Relaxed structures: Pm-3m HoTl(110) on Pnma La2TiO5(010)

6 cells of HoTl(110) on 1 of La2TiO5(010), with [1-10] along [100]; the film is strained by +4.2% and +1.7% in the plane and −2.5% along its normal. The learned potential PET-MAD placed the film on the substrate, for up to three pairs of terminations. DFT then relaxed up to 6 Å on each side of the interface, with the rest of the substrate held and the rest of the film rigid, and the same atoms of each slab alone.

The interface (30 Ho, 40 La, 100 O, 20 Ti and 30 Tl atoms), relaxed in r2SCAN+rVV10:
220
Lattice="10.9959 0 0 0 11.378 0 0 0 44.8" pbc="T T F"
O 2.8 8.45 6.85
O 2.471 0.378 6.867
O 8.006 5.296 6.87
O 8.223 8.612 6.857
O 8.39 1.466 7.04
La 1.163 2.477 7.007
La 6.654 3.238 7.016
O 2.894 4.239 7.039
La 1.599 6.309 7.016
La 7.104 10.788 7.011
O 5.636 1.215 7.115
O 0.144 4.488 7.112
O 0.237 9.837 7.234
Ti 7.465 6.992 7.307
O 5.716 7.062 7.307
Ti 1.979 10.04 7.291
La 4.096 0.742 8.832
Ti 8.903 1.487 8.843
O 10.622 2.016 8.849
Ti 3.405 4.214 8.84
La 9.605 4.941 8.838
O 0.19 6.861 8.798
La 4.372 8.165 8.819
La 9.856 8.894 8.812
O 5.689 10.203 8.787
O 2.425 2.567 8.915
O 7.918 3.13 8.917
O 5.122 3.681 8.855
O 2.97 6.079 8.885
O 8.484 10.995 8.88
O 8.188 7.001 9.026
O 2.672 10.05 9.022
O 2.489 0.404 10.916
O 5.405 1.148 10.859
O 8.385 1.412 10.874
La 1.071 2.438 10.881
La 6.563 3.254 10.882
O 2.889 4.277 10.876
O 10.908 4.539 10.866
O 7.98 5.28 10.923
La 1.512 6.38 10.876
Ti 7.608 7.12 10.949
O 5.901 7.596 10.852
O 3.063 8.301 10.874
O 8.558 8.766 10.873
O 0.398 9.471 10.852
Ti 2.107 9.944 10.946
La 7.012 10.691 10.872
La 4.004 0.696 12.835
Ti 8.868 1.455 12.835
O 10.588 1.934 12.835
O 2.409 2.604 12.835
O 7.906 3.085 12.835
O 5.09 3.755 12.835
Ti 3.371 4.234 12.835
La 9.502 4.993 12.835
O 3.003 6.08 12.835
O 0.092 6.853 12.835
O 8.112 7.106 12.835
La 4.445 8.131 12.835
La 9.943 8.936 12.835
O 2.614 9.961 12.835
O 5.59 10.214 12.835
O 8.501 10.988 12.835
O 2.495 0.391 14.795
O 5.406 1.163 14.795
O 8.382 1.417 14.795
La 1.053 2.442 14.795
La 6.551 3.247 14.795
O 2.884 4.272 14.795
O 10.904 4.526 14.795
O 7.993 5.298 14.795
La 1.494 6.385 14.795
Ti 7.625 7.144 14.795
O 5.906 7.623 14.795
O 3.089 8.293 14.795
O 8.587 8.774 14.795
O 0.408 9.444 14.795
Ti 2.127 9.923 14.795
La 6.992 10.682 14.795
La 4.004 0.696 16.754
Ti 8.868 1.455 16.754
O 10.588 1.934 16.754
O 2.409 2.604 16.754
O 7.906 3.085 16.754
O 5.09 3.755 16.754
Ti 3.371 4.234 16.754
La 9.502 4.993 16.754
O 3.003 6.08 16.754
O 0.092 6.853 16.754
O 8.112 7.106 16.754
La 4.445 8.131 16.754
La 9.943 8.936 16.754
O 2.614 9.961 16.754
O 5.59 10.214 16.754
O 8.501 10.988 16.754
O 2.495 0.391 18.714
O 5.406 1.163 18.714
O 8.382 1.417 18.714
La 1.053 2.442 18.714
La 6.551 3.247 18.714
O 2.884 4.272 18.714
O 10.904 4.526 18.714
O 7.993 5.298 18.714
La 1.494 6.385 18.714
Ti 7.625 7.144 18.714
O 5.906 7.623 18.714
O 3.089 8.293 18.714
O 8.587 8.774 18.714
O 0.408 9.444 18.714
Ti 2.127 9.923 18.714
La 6.992 10.682 18.714
La 3.996 0.683 20.64
La 9.494 5.006 20.64
Ti 8.882 1.462 20.682
O 10.596 1.937 20.693
O 2.416 2.608 20.683
O 7.914 3.081 20.683
O 5.098 3.751 20.694
Ti 3.384 4.226 20.682
O 3.035 6.08 20.675
O 0.103 6.871 20.662
O 8.09 7.1 20.683
La 4.451 8.141 20.673
La 9.949 8.926 20.673
O 2.592 9.966 20.683
O 5.601 10.195 20.662
O 8.533 10.987 20.675
O 5.429 1.148 22.518
O 10.927 4.541 22.518
La 1.549 6.356 22.623
La 7.047 10.71 22.623
O 2.508 0.405 22.655
O 8.405 1.421 22.659
La 1.065 2.475 22.667
La 6.562 3.214 22.667
O 2.907 4.268 22.659
O 8.007 5.283 22.656
Ti 7.612 7.118 22.695
O 5.891 7.589 22.687
O 3.09 8.341 22.666
O 8.588 8.725 22.665
O 0.393 9.479 22.687
Ti 2.114 9.948 22.695
La 4.08 0.821 24.448
La 9.578 4.867 24.447
O 0.166 6.78 24.55
O 10.574 2.367 24.639
O 5.076 3.321 24.64
La 4.444 8.187 24.564
La 9.942 8.88 24.564
O 5.663 10.286 24.55
Ti 8.891 1.478 24.651
O 2.385 2.577 24.731
O 7.882 3.111 24.731
Ti 3.393 4.21 24.652
O 2.962 6.141 24.674
O 8.085 7.068 24.704
O 2.587 9.999 24.704
O 8.46 10.925 24.673
Ho 1.438 6.354 26.272
Ho 6.936 10.712 26.272
Ho 0.984 2.602 26.39
Ho 6.482 3.085 26.391
Ho 7.62 6.986 26.847
Ho 2.12 10.082 26.847
Tl 9.345 1.151 27.521
Tl 3.845 4.534 27.521
Tl 4.167 1.03 27.649
Tl 9.664 4.655 27.649
Tl 4.809 8.511 27.656
Tl 10.309 8.552 27.657
Tl 1.674 0.98 29.767
Tl 7.12 0.966 29.811
Tl 1.621 4.721 29.812
Tl 7.173 4.706 29.767
Ho 4.365 6.529 29.898
Tl 1.613 8.541 29.917
Tl 7.11 8.523 29.917
Ho 9.862 10.533 29.898
Ho 9.958 2.81 30.037
Ho 4.46 2.876 30.037
Ho 9.903 6.637 30.027
Ho 4.406 10.426 30.026
Tl 4.376 0.946 32.532
Tl 9.874 0.946 32.532
Ho 1.627 2.842 32.532
Ho 7.125 2.842 32.532
Tl 4.376 4.739 32.532
Tl 9.874 4.739 32.532
Ho 1.627 6.635 32.532
Ho 7.125 6.635 32.532
Tl 4.376 8.531 32.532
Tl 9.874 8.531 32.532
Ho 1.627 10.428 32.532
Ho 7.125 10.428 32.532
Tl 1.631 0.945 35.123
Tl 7.129 0.945 35.123
Ho 4.376 2.845 35.139
Ho 9.874 2.845 35.139
Tl 1.631 4.737 35.123
Tl 7.129 4.737 35.123
Ho 4.376 6.637 35.139
Ho 9.874 6.637 35.139
Tl 1.631 8.53 35.123
Tl 7.129 8.53 35.123
Ho 4.376 10.43 35.139
Ho 9.874 10.43 35.139
Ho 1.625 2.835 37.728
Ho 7.123 2.835 37.728
Ho 1.625 6.628 37.728
Ho 7.123 6.628 37.728
Ho 1.625 10.42 37.728
Ho 7.123 10.42 37.728
Tl 4.373 0.939 37.875
Tl 9.871 0.939 37.875
Tl 4.373 4.731 37.875
Tl 9.871 4.731 37.875
Tl 4.373 8.524 37.875
Tl 9.871 8.524 37.875

The slab of Pnma La2TiO5(010) alone (40 La, 100 O and 20 Ti atoms), relaxed in r2SCAN+rVV10:
160
Lattice="10.9959 0 0 0 11.378 0 0 0 32" pbc="T T F"
O 2.471 0.378 7.093
O 8.006 5.296 7.096
O 2.8 8.45 7.076
O 8.223 8.612 7.083
La 1.163 2.477 7.233
La 6.654 3.238 7.242
La 1.599 6.309 7.242
La 7.104 10.788 7.237
O 5.636 1.215 7.341
O 8.39 1.466 7.266
O 2.894 4.239 7.265
O 0.144 4.488 7.338
Ti 7.465 6.992 7.533
O 5.716 7.062 7.533
O 0.237 9.837 7.46
Ti 1.979 10.04 7.517
O 0.19 6.861 9.024
La 4.372 8.165 9.045
La 9.856 8.894 9.038
O 5.689 10.203 9.013
La 4.096 0.742 9.058
Ti 8.903 1.487 9.069
O 10.622 2.016 9.075
O 2.425 2.567 9.14
O 7.918 3.13 9.143
O 5.122 3.681 9.081
Ti 3.405 4.214 9.066
La 9.605 4.941 9.064
O 2.97 6.079 9.111
O 8.484 10.995 9.106
O 2.672 10.05 9.248
O 8.188 7.001 9.252
O 2.489 0.404 11.142
O 5.405 1.148 11.085
O 8.385 1.412 11.1
La 1.071 2.438 11.107
La 6.563 3.254 11.108
O 2.889 4.277 11.102
O 10.908 4.539 11.092
O 7.98 5.28 11.149
La 1.512 6.38 11.101
O 5.901 7.596 11.078
O 3.063 8.301 11.1
O 8.558 8.766 11.099
O 0.398 9.471 11.078
La 7.012 10.691 11.098
Ti 7.608 7.12 11.175
Ti 2.107 9.944 11.172
La 4.004 0.696 13.061
Ti 8.868 1.455 13.061
O 10.588 1.934 13.061
O 2.409 2.604 13.061
O 7.906 3.085 13.061
O 5.09 3.755 13.061
Ti 3.371 4.234 13.061
La 9.502 4.993 13.061
O 3.003 6.08 13.061
O 0.092 6.853 13.061
O 8.112 7.106 13.061
La 4.445 8.131 13.061
La 9.943 8.936 13.061
O 2.614 9.961 13.061
O 5.59 10.214 13.061
O 8.501 10.988 13.061
O 2.495 0.391 15.021
O 5.406 1.163 15.021
O 8.382 1.417 15.021
La 1.053 2.442 15.021
La 6.551 3.247 15.021
O 2.884 4.272 15.021
O 10.904 4.526 15.021
O 7.993 5.298 15.021
La 1.494 6.385 15.021
Ti 7.625 7.144 15.021
O 5.906 7.623 15.021
O 3.089 8.293 15.021
O 8.587 8.774 15.021
O 0.408 9.444 15.021
Ti 2.127 9.923 15.021
La 6.992 10.682 15.021
La 4.004 0.696 16.98
Ti 8.868 1.455 16.98
O 10.588 1.934 16.98
O 2.409 2.604 16.98
O 7.906 3.085 16.98
O 5.09 3.755 16.98
Ti 3.371 4.234 16.98
La 9.502 4.993 16.98
O 3.003 6.08 16.98
O 0.092 6.853 16.98
O 8.112 7.106 16.98
La 4.445 8.131 16.98
La 9.943 8.936 16.98
O 2.614 9.961 16.98
O 5.59 10.214 16.98
O 8.501 10.988 16.98
O 2.495 0.391 18.94
O 5.406 1.163 18.94
O 8.382 1.417 18.94
La 1.053 2.442 18.94
La 6.551 3.247 18.94
O 2.884 4.272 18.94
O 10.904 4.526 18.94
O 7.993 5.298 18.94
La 1.494 6.385 18.94
Ti 7.625 7.144 18.94
O 5.906 7.623 18.94
O 3.089 8.293 18.94
O 8.587 8.774 18.94
O 0.408 9.444 18.94
Ti 2.127 9.923 18.94
La 6.992 10.682 18.94
Ti 8.892 1.43 20.834
Ti 3.396 4.256 20.837
La 3.988 0.702 20.897
O 10.597 1.937 20.92
O 2.428 2.626 20.905
O 7.929 3.064 20.906
O 5.102 3.749 20.923
La 9.485 4.989 20.899
O 3.024 6.098 20.865
O 0.082 6.829 20.917
O 8.098 7.103 20.9
La 4.431 8.133 20.894
La 9.931 8.934 20.893
O 2.6 9.964 20.898
O 5.578 10.236 20.915
O 8.52 10.967 20.862
O 8.309 1.316 22.763
O 2.821 4.364 22.766
O 3.054 8.257 22.847
O 8.554 8.814 22.844
O 2.495 0.399 22.869
O 7.985 5.295 22.875
La 1.4 6.441 22.937
Ti 7.581 7.167 22.912
O 5.868 7.722 22.926
O 0.369 9.357 22.917
Ti 2.082 9.907 22.908
La 6.891 10.621 22.937
O 5.313 1.163 22.974
La 1.122 2.491 22.954
La 6.629 3.192 22.959
O 10.809 4.526 22.978
Ti 9.03 1.31 24.482
O 10.777 1.42 24.486
O 5.262 4.173 24.528
Ti 3.521 4.358 24.494
La 3.882 0.604 24.736
La 9.38 5.101 24.736
O 10.877 6.899 24.678
O 8.109 7.149 24.722
O 2.604 9.926 24.721
O 5.368 10.182 24.683
La 4.304 8.178 24.761
La 9.812 8.903 24.754
O 8.256 2.921 24.944
O 3.034 6.076 24.924
O 8.509 10.985 24.925
O 2.707 2.769 24.95

The strained slab of Pm-3m HoTl(110) alone (30 Ho and 30 Tl atoms), relaxed in r2SCAN+rVV10:
60
Lattice="10.9959 0 0 0 11.378 0 0 0 24" pbc="T T F"
Tl 3.958 0.947 6.707
Tl 9.457 0.946 6.71
Tl 3.96 4.738 6.71
Tl 9.458 4.74 6.71
Tl 3.959 8.534 6.71
Tl 9.456 8.534 6.708
Ho 1.346 2.843 6.766
Ho 6.844 2.844 6.769
Ho 1.347 6.637 6.768
Ho 6.844 6.636 6.767
Ho 1.344 10.43 6.768
Ho 6.843 10.428 6.768
Tl 1.676 0.948 9.368
Tl 7.174 0.948 9.368
Ho 4.407 2.845 9.397
Ho 9.905 2.844 9.397
Tl 1.674 4.739 9.368
Tl 7.173 4.741 9.368
Ho 4.406 6.637 9.396
Ho 9.906 6.638 9.396
Tl 1.676 8.534 9.368
Tl 7.173 8.532 9.367
Ho 4.408 10.431 9.397
Ho 9.905 10.43 9.397
Tl 4.389 0.949 11.977
Tl 9.887 0.949 11.977
Ho 1.64 2.845 11.977
Ho 7.138 2.845 11.977
Tl 4.389 4.742 11.977
Tl 9.887 4.742 11.977
Ho 1.64 6.638 11.977
Ho 7.138 6.638 11.977
Tl 4.389 8.534 11.977
Tl 9.887 8.534 11.977
Ho 1.64 10.431 11.977
Ho 7.138 10.431 11.977
Tl 1.644 0.948 14.569
Tl 7.142 0.948 14.569
Ho 4.389 2.848 14.584
Ho 9.887 2.848 14.584
Tl 1.644 4.741 14.569
Tl 7.142 4.741 14.569
Ho 4.389 6.64 14.584
Ho 9.887 6.64 14.584
Tl 1.644 8.533 14.569
Tl 7.142 8.533 14.569
Ho 4.389 10.433 14.584
Ho 9.887 10.433 14.584
Ho 1.638 2.838 17.174
Ho 7.136 2.838 17.174
Ho 1.638 6.631 17.174
Ho 7.136 6.631 17.174
Ho 1.638 10.423 17.174
Ho 7.136 10.423 17.174
Tl 4.386 0.942 17.321
Tl 9.884 0.942 17.321
Tl 4.386 4.735 17.321
Tl 9.884 4.735 17.321
Tl 4.386 8.527 17.321
Tl 9.884 8.527 17.321
